Relaxed structures: In0.5625Ga0.4375As/In0.75Al0.25As0.5P0.5 on AlP0.5Sb0.5(001)

Each layer is strained to the substrate's lattice, and an alloy is one quasirandom cell.

Bulk In0.75Al0.25As0.5P0.5, strained in its (001) plane (4 Al, 8 As, 12 In and 8 P atoms), relaxed in r2SCAN+rVV10:
32
Lattice="8.2222 0 0 0 8.2222 0 0 0 11.8755" pbc="T T T"
In 8.196 0.056 0.718
Al 4.135 0.018 0.781
In 8.145 4.046 0.765
In 4.175 4.094 0.82
As 2.145 0.016 2.186
As 6.074 0.115 2.285
As 2.041 4.1 2.275
P 6.167 3.992 2.374
In 6.156 6.138 3.738
In 2.109 2.037 3.835
Al 6.128 2.087 3.792
In 2.071 6.191 3.792
P 8.115 2.061 5.107
P 8.209 6.163 5.2
P 4.233 2.071 5.299
As 4.133 6.158 5.399
In 8.157 0.024 6.61
Al 4.178 0.073 6.651
Al 4.133 4.043 6.698
In 8.207 4.088 6.654
As 2.143 0.029 8.022
P 2.158 4.08 8.041
P 6.073 0.019 8.053
P 6.067 4.093 8.07
In 6.11 6.177 9.526
In 6.153 2.045 9.574
In 2.059 2.087 9.617
In 2.113 6.132 9.567
P 8.201 2.07 11.056
As 8.198 6.145 11.076
As 4.123 1.969 11.2
As 4.138 6.252 11.227

A superlattice of the two layers (6 Al, 36 As, 11 Ga, 31 In and 12 P atoms), relaxed in r2SCAN:
96
Lattice="8.2222 0 0 0 8.2222 0 0 0 35.7445" pbc="T T T"
In 8.187 4.099 0.739
In 8.163 0.012 0.827
Ga 4.159 4.065 0.814
In 4.163 0.053 0.863
As 2.136 4.151 2.203
As 6.099 4.094 2.326
As 2.043 8.156 2.372
As 6.174 0.016 2.515
Ga 2.07 6.099 3.707
In 2.058 2.103 3.823
Ga 6.163 2.117 3.811
Ga 6.155 6.106 3.765
As 0.011 6.06 5.118
As 4.102 6.071 5.134
As 4.222 2.15 5.284
As 8.111 2.157 5.282
Ga 4.145 4.157 6.673
Ga 8.189 4.159 6.676
In 4.145 8.177 6.691
In 8.183 8.173 6.7
As 2.059 4.123 7.999
As 6.164 4.223 8.117
As 2.065 0.008 8.225
As 6.15 8.116 8.34
In 2.081 2.139 9.708
In 6.15 2.124 9.716
In 2.079 6.102 9.705
Ga 6.154 6.101 9.707
As 8.121 6.118 11.142
As 4.222 6.044 11.22
As 0.009 2.085 11.272
As 4.111 2.183 11.354
In 4.141 8.18 12.739
In 8.186 8.169 12.747
In 8.191 4.15 12.841
Ga 4.155 4.162 12.801
As 2.176 4.242 14.257
As 2.056 8.091 14.291
As 6.055 4.121 14.365
As 6.16 8.216 14.382
In 2.096 2.062 15.704
Ga 6.12 2.051 15.734
Ga 2.098 6.161 15.791
Ga 6.132 6.173 15.759
As 8.124 2.084 17.114
As 8.203 6.135 17.109
As 4.204 1.958 17.243
As 4.14 6.255 17.22
Al 4.156 0.002 18.704
In 8.175 0.009 18.68
In 4.183 4.104 18.727
In 8.134 4.096 18.754
As 2.155 0.011 20.106
As 2.061 4.105 20.211
As 6.061 0.094 20.251
P 6.142 4.006 20.334
Al 6.122 2.087 21.739
In 6.141 6.135 21.715
In 2.086 6.196 21.735
In 2.11 2.032 21.763
P 8.116 2.058 23.047
P 8.218 6.162 23.145
P 4.227 2.068 23.248
As 4.123 6.157 23.372
In 8.158 0.022 24.561
Al 4.175 0.076 24.608
In 8.21 4.087 24.6
Al 4.128 4.036 24.657
As 2.142 0.031 25.98
P 6.071 0.019 26.006
P 2.155 4.078 26.001
P 6.068 4.092 26.022
In 6.148 2.044 27.53
In 2.116 6.134 27.526
In 6.106 6.177 27.484
In 2.059 2.086 27.576
P 8.2 2.061 29.007
As 8.198 6.151 29.033
As 4.121 1.973 29.166
As 4.138 6.25 29.198
Al 4.131 0.022 30.625
In 8.198 0.058 30.561
In 8.145 4.041 30.579
In 4.174 4.092 30.676
As 2.145 0.024 32.041
As 6.071 0.13 32.126
As 2.02 4.1 32.112
P 6.191 3.985 32.209
In 6.185 6.144 33.549
In 2.043 6.187 33.636
In 2.089 2.05 33.691
Al 6.144 2.094 33.651
P 8.11 2.024 35.004
P 4.229 2.149 35.12
P 8.193 6.2 35.071
As 4.15 6.082 35.172
